Relaxed structures: Fd-3m LaNi2(100) on Pm-3m MgAu(100)

2 cells of LaNi2(100) on 5 of MgAu(100), with [010] along [012]; the film is strained by +0.0% and +0.0% in the plane and +0.1% along its normal. The learned potential PET-MAD placed the film on the substrate, for up to three pairs of terminations. DFT then relaxed up to 6 Å on each side of the interface, with the rest of the substrate held and the rest of the film rigid, and the same atoms of each slab alone.

The interface (20 Au, 14 La, 20 Mg and 28 Ni atoms), relaxed in r2SCAN+rVV10:
82
Lattice="3.2533 6.5066 0 -6.5066 3.2533 0 0 0 38.4" pbc="T T F"
Mg -0.003 0.001 6.859
Mg -3.257 3.254 6.859
Mg -0.003 3.254 6.859
Mg -3.257 6.508 6.859
Mg -0.003 6.508 6.859
Au -1.628 1.627 8.334
Au -4.881 4.881 8.334
Au -1.628 4.881 8.334
Au 1.626 4.881 8.334
Au -1.628 8.134 8.334
Mg -0.001 0.002 10.029
Mg -3.254 3.255 10.029
Mg -0.001 3.255 10.029
Mg -3.254 6.508 10.029
Mg -0.001 6.508 10.029
Au -1.627 1.627 11.632
Au -4.88 4.88 11.632
Au -1.627 4.88 11.632
Au 1.627 4.88 11.632
Au -1.627 8.133 11.632
Mg -3.305 3.247 13.246
Mg -0.031 3.265 13.23
Mg -3.254 6.493 13.174
Mg -6.455 3.252 13.264
Mg 0.032 6.497 13.257
Au -1.61 1.649 14.841
Au 1.664 4.785 14.805
Au -1.688 4.94 14.872
Au -4.855 5.064 14.908
Au -1.701 7.891 14.94
Mg -3.349 3.234 16.249
Mg -3.249 9.735 16.319
Mg -0.166 3.381 16.494
Mg 0.151 6.41 16.51
Mg -2.636 5.997 17.205
Au 1.976 4.463 17.628
Au -1.683 1.696 17.86
Au -5.061 4.81 17.909
Au -1.525 8.368 17.975
Au -0.325 5.069 19.119
Ni -0.34 2.371 19.881
Ni -4.641 6.397 19.909
Ni 0.158 7.662 19.919
Ni -2.087 6.865 19.954
La -3.009 3.944 20.054
La 2.696 6.039 20.104
Ni 0.296 3.911 21.601
Ni -5.369 4.638 21.647
Ni -0.493 6.128 21.629
Ni -1.353 8.655 21.659
La -1.711 1.787 22.348
La -3.349 6.625 22.373
Ni -3.742 3.792 23.36
Ni -1.337 4.588 23.382
Ni 1.159 5.453 23.369
Ni -2.965 9.499 23.363
La 0.712 2.593 24.263
La -0.895 7.454 24.259
Ni -2.128 2.987 25.172
Ni -2.942 5.426 25.171
Ni 1.938 7.053 25.171
Ni -3.755 7.868 25.172
La -4.976 3.393 26.082
La -0.096 5.019 26.082
Ni -0.512 2.17 26.983
Ni -4.569 6.239 26.986
Ni -2.139 7.05 26.983
Ni 0.311 7.866 26.986
La -2.535 4.212 27.871
La 2.345 5.838 27.871
Ni 0.32 3.754 28.815
Ni -5.406 4.66 28.813
Ni -0.526 6.287 28.813
Ni -1.307 8.634 28.815
La -1.733 1.763 29.701
La -3.36 6.643 29.701
Ni -3.8 3.788 30.475
Ni -1.285 4.624 30.481
Ni 1.08 5.414 30.475
Ni -2.912 9.504 30.481
La 0.712 2.582 31.565
La -0.915 7.462 31.565

The strained slab of Fd-3m LaNi2(100) alone (14 La and 28 Ni atoms), relaxed in r2SCAN+rVV10:
42
Lattice="3.2533 6.5066 0 -6.5066 3.2533 0 0 0 25.6" pbc="T T F"
Ni -0.5 2.176 7.036
La -2.617 4.184 7.027
Ni -4.591 6.231 7.036
Ni -2.127 7.06 7.036
Ni 0.286 7.867 7.036
La 2.342 5.838 7.05
Ni 0.269 3.885 8.547
Ni -0.486 6.154 8.547
Ni -5.372 4.528 8.553
Ni -1.361 8.762 8.554
La -1.735 1.775 9.39
La -3.357 6.64 9.389
Ni -3.765 3.802 10.312
Ni -1.333 4.612 10.31
Ni 1.118 5.429 10.307
Ni -2.966 9.49 10.31
La 0.706 2.583 11.239
La -0.92 7.459 11.24
Ni -2.142 2.988 12.134
Ni -2.956 5.426 12.133
Ni 1.924 7.053 12.133
Ni -3.769 7.868 12.134
La -4.99 3.393 13.044
La -0.11 5.019 13.044
Ni -0.526 2.17 13.945
Ni -4.583 6.239 13.949
Ni -2.153 7.05 13.945
Ni 0.297 7.866 13.949
La -2.549 4.212 14.833
La 2.331 5.838 14.833
Ni 0.306 3.754 15.777
Ni -5.42 4.661 15.775
Ni -0.54 6.287 15.775
Ni -1.321 8.634 15.777
La -1.747 1.764 16.664
La -3.374 6.644 16.664
Ni -3.814 3.788 17.437
Ni -1.299 4.624 17.443
Ni 1.066 5.415 17.437
Ni -2.925 9.504 17.443
La 0.698 2.582 18.527
La -0.929 7.463 18.527

The interface (20 Au, 14 La, 20 Mg and 28 Ni atoms), relaxed in r2SCAN+rVV10:
82
Lattice="3.2533 6.5066 0 -6.5066 3.2533 0 0 0 40.32" pbc="T T F"
Mg -0.003 0.001 7.299
Mg -3.257 3.254 7.299
Mg -0.003 3.254 7.299
Mg -3.257 6.508 7.299
Mg -0.003 6.508 7.299
Au -1.628 1.627 8.774
Au -4.881 4.881 8.774
Au -1.628 4.881 8.774
Au 1.626 4.881 8.774
Au -1.628 8.134 8.774
Mg -0.001 0.002 10.469
Mg -3.254 3.255 10.469
Mg -0.001 3.255 10.469
Mg -3.254 6.508 10.469
Mg -0.001 6.508 10.469
Au -1.627 1.627 12.071
Au -4.88 4.88 12.071
Au -1.627 4.88 12.071
Au 1.627 4.88 12.071
Au -1.627 8.133 12.071
Mg -3.182 6.52 13.637
Mg 0.006 0.053 13.679
Mg -3.309 3.273 13.651
Mg 0.015 3.257 13.686
Mg 0.017 6.472 13.667
Au -1.726 1.761 15.235
Au -1.711 4.844 15.318
Au 1.769 4.77 15.25
Au -4.72 4.994 15.346
Au -1.608 8.142 15.319
Mg -6.418 3.416 16.674
Mg 0.057 6.429 16.657
Mg -0.048 3.285 16.836
Mg -3.342 3.336 17.094
Mg -3.003 6.45 17.121
Au 1.814 4.992 18.133
Au -1.615 1.52 18.221
Au -1.084 7.727 18.751
Au -5.089 5.606 18.9
Au -3.089 3.944 20.013
La -6.186 3.119 20.137
Ni -3.128 6.817 20.107
Ni -0.855 2.435 20.391
La -0.212 5.149 20.385
Ni -2.36 5.769 22.104
Ni -3.411 8.188 22.221
Ni -0.93 0.859 22.273
Ni -1.626 3.504 22.256
La -5.078 5.842 22.331
La -0.405 8.133 22.257
Ni -5.602 3.357 23.829
Ni -0.734 5.068 23.849
Ni 1.5 5.759 23.823
Ni -3.252 4.195 23.92
La -1.156 2.175 24.675
La -2.774 7.064 24.655
Ni -4.021 2.544 25.59
Ni 0.858 4.171 25.591
Ni -4.863 5.048 25.594
Ni 0.033 6.683 25.592
La -2.005 4.61 26.531
La 2.875 6.237 26.531
Ni -2.441 1.755 27.424
Ni 0.054 2.587 27.422
Ni -4.068 6.635 27.424
Ni -1.572 7.467 27.422
La -4.446 3.803 28.357
La 0.434 5.43 28.357
Ni -0.81 1.026 29.139
Ni -2.436 5.906 29.139
Ni -1.57 3.309 29.151
Ni -3.197 8.189 29.151
Ni -5.734 3.378 30.742
Ni -3.163 4.232 30.734
Ni -0.855 5.005 30.742
Ni 1.717 5.859 30.734
La 1.227 3.004 30.803
La -0.4 7.884 30.803
Ni -4.497 3.983 32.655
Ni 0.383 5.61 32.655
La -1.985 4.482 33.112
La 2.895 6.108 33.112

The strained slab of Fd-3m LaNi2(100) alone (14 La and 28 Ni atoms), relaxed in r2SCAN+rVV10:
42
Lattice="3.2533 6.5066 0 -6.5066 3.2533 0 0 0 25.6" pbc="T T F"
Ni 0.057 2.635 6.543
La -4.587 3.985 6.533
La 0.364 5.272 6.539
Ni -4.078 6.677 6.563
Ni -0.746 0.93 7.98
Ni -1.61 3.512 7.98
Ni -2.336 5.841 7.962
Ni -3.183 8.394 7.961
La -0.285 7.948 8.551
La 1.324 3.062 8.992
Ni -5.576 3.455 9.673
Ni -3.214 4.246 9.678
Ni -0.707 5.101 9.677
Ni 1.658 5.885 9.673
La -1.236 2.197 10.639
La -2.604 7.164 10.612
Ni -3.977 2.646 11.492
Ni 0.897 4.28 11.544
Ni -4.788 5.072 11.541
Ni 0.092 6.707 11.49
La -1.948 4.672 12.445
La 2.932 6.299 12.445
Ni -2.385 1.817 13.338
Ni 0.111 2.649 13.336
Ni -4.011 6.697 13.338
Ni -1.516 7.529 13.336
La -4.39 3.865 14.271
La 0.49 5.492 14.271
Ni -0.753 1.088 15.053
Ni -1.514 3.371 15.064
Ni -2.38 5.968 15.053
Ni -3.141 8.251 15.064
Ni -3.107 4.294 16.648
Ni 1.774 5.921 16.648
La 1.283 3.066 16.717
Ni -5.678 3.441 16.655
Ni -0.798 5.067 16.655
La -0.344 7.946 16.717
Ni -4.441 4.046 18.569
Ni 0.439 5.672 18.569
La -1.929 4.544 19.026
La 2.951 6.171 19.026

The interface (20 Au, 14 La, 20 Mg and 28 Ni atoms), relaxed in r2SCAN+rVV10:
82
Lattice="3.2533 6.5066 0 -6.5066 3.2533 0 0 0 38.4" pbc="T T F"
Mg -0.003 0.001 6.834
Mg -3.257 3.254 6.834
Mg -0.003 3.254 6.834
Mg -3.257 6.508 6.834
Mg -0.003 6.508 6.834
Au -1.628 1.627 8.309
Au -4.881 4.881 8.309
Au -1.628 4.881 8.309
Au 1.626 4.881 8.309
Au -1.628 8.134 8.309
Mg -0.001 0.002 10.004
Mg -3.254 3.255 10.004
Mg -0.001 3.255 10.004
Mg -3.254 6.508 10.004
Mg -0.001 6.508 10.004
Au -1.627 1.627 11.607
Au -4.88 4.88 11.607
Au -1.627 4.88 11.607
Au 1.627 4.88 11.607
Au -1.627 8.133 11.607
Mg 0.023 6.5 13.141
Mg -0.032 0.11 13.247
Mg -0.002 3.261 13.227
Mg -3.269 6.435 13.188
Mg -3.234 3.212 13.274
Au -1.741 8.107 14.677
Au -1.656 4.834 14.844
Au 1.706 4.851 14.768
Au -4.876 4.963 14.914
Au -1.292 1.832 15.318
Mg 0.048 6.67 16.017
Mg -3.328 3.235 16.438
Mg -3.168 9.489 16.488
Mg -3.117 6.489 16.618
Mg 0.152 3.689 16.656
Au -5.025 4.826 17.89
Au -0.925 5.869 18.3
Au -1.328 8.649 18.809
La -1.727 1.201 18.872
Au -4.007 8.006 19.043
Au 0.07 3.535 19.34
La -2.979 4.667 20.148
Ni -2.421 7.334 21.115
Ni -3.275 1.818 21.223
Ni -4.769 6.567 21.277
Ni -0.951 2.51 21.373
La -5.895 3.525 21.365
La -0.012 5.533 21.708
Ni -3.158 5.7 22.935
Ni -1.661 0.857 23
Ni -2.486 3.401 22.961
Ni -4.021 8.155 23.014
La -1.243 7.895 23.749
La 0.474 2.813 23.758
Ni 0.023 0.07 24.741
Ni -4.053 4.146 24.727
Ni -1.547 4.962 24.704
Ni 0.812 5.737 24.744
La -2.006 2.097 25.637
La -3.633 6.977 25.637
Ni 0.84 1.69 26.547
Ni -4.852 2.505 26.548
Ni 0.028 4.131 26.548
Ni -0.786 6.57 26.547
La -2.819 4.535 27.469
La 2.061 6.162 27.469
Ni -3.26 1.677 28.36
Ni -0.755 2.512 28.36
Ni 1.62 3.303 28.36
Ni -2.382 7.392 28.36
La -5.258 3.724 29.282
La -0.378 5.351 29.282
Ni -1.623 0.95 30.085
Ni -2.384 3.237 30.086
Ni -3.249 5.83 30.085
Ni -4.011 8.117 30.086
Ni 0.027 0.06 31.611
La 0.443 2.915 31.574
Ni -4.036 4.123 31.612
Ni -1.6 4.94 31.611
Ni 0.844 5.75 31.612
La -1.184 7.795 31.574

The strained slab of Fd-3m LaNi2(100) alone (14 La and 28 Ni atoms), relaxed in r2SCAN+rVV10:
42
Lattice="3.2533 6.5066 0 -6.5066 3.2533 0 0 0 25.6" pbc="T T F"
La 0.546 2.517 6.453
La -2.235 4.939 7.979
La 1.329 6.119 7.983
Ni -0.897 2.39 8.594
Ni -4.718 6.537 8.594
Ni -3.255 1.754 8.691
Ni -2.449 7.446 8.693
La -5.25 3.66 9.514
Ni -1.536 0.867 10.446
Ni -2.466 3.365 10.408
Ni 2.459 5.006 10.41
Ni -3.292 5.704 10.447
La 0.266 3.376 10.963
La -1.053 7.336 11.061
Ni -6.433 3.317 12.204
Ni -4.098 4.095 12.204
Ni -1.679 4.903 12.275
Ni 0.907 5.765 12.275
La -2.016 2.09 13.076
La -3.643 6.97 13.076
Ni 0.831 1.683 13.986
Ni -4.862 2.498 13.987
Ni 0.018 4.125 13.987
Ni -0.796 6.563 13.986
La -2.829 4.528 14.908
La 2.051 6.155 14.908
Ni -3.27 1.67 15.8
Ni -0.764 2.505 15.799
Ni 1.61 3.296 15.8
Ni -2.391 7.385 15.799
La -5.268 3.718 16.721
La -0.388 5.344 16.721
Ni -1.632 0.943 17.524
Ni -2.394 3.231 17.525
Ni -3.259 5.823 17.524
Ni -4.02 8.111 17.525
La 0.433 2.908 19.013
La -1.193 7.788 19.013
Ni 0.018 0.053 19.05
Ni -4.045 4.117 19.051
Ni -1.609 4.933 19.05
Ni 0.835 5.743 19.051
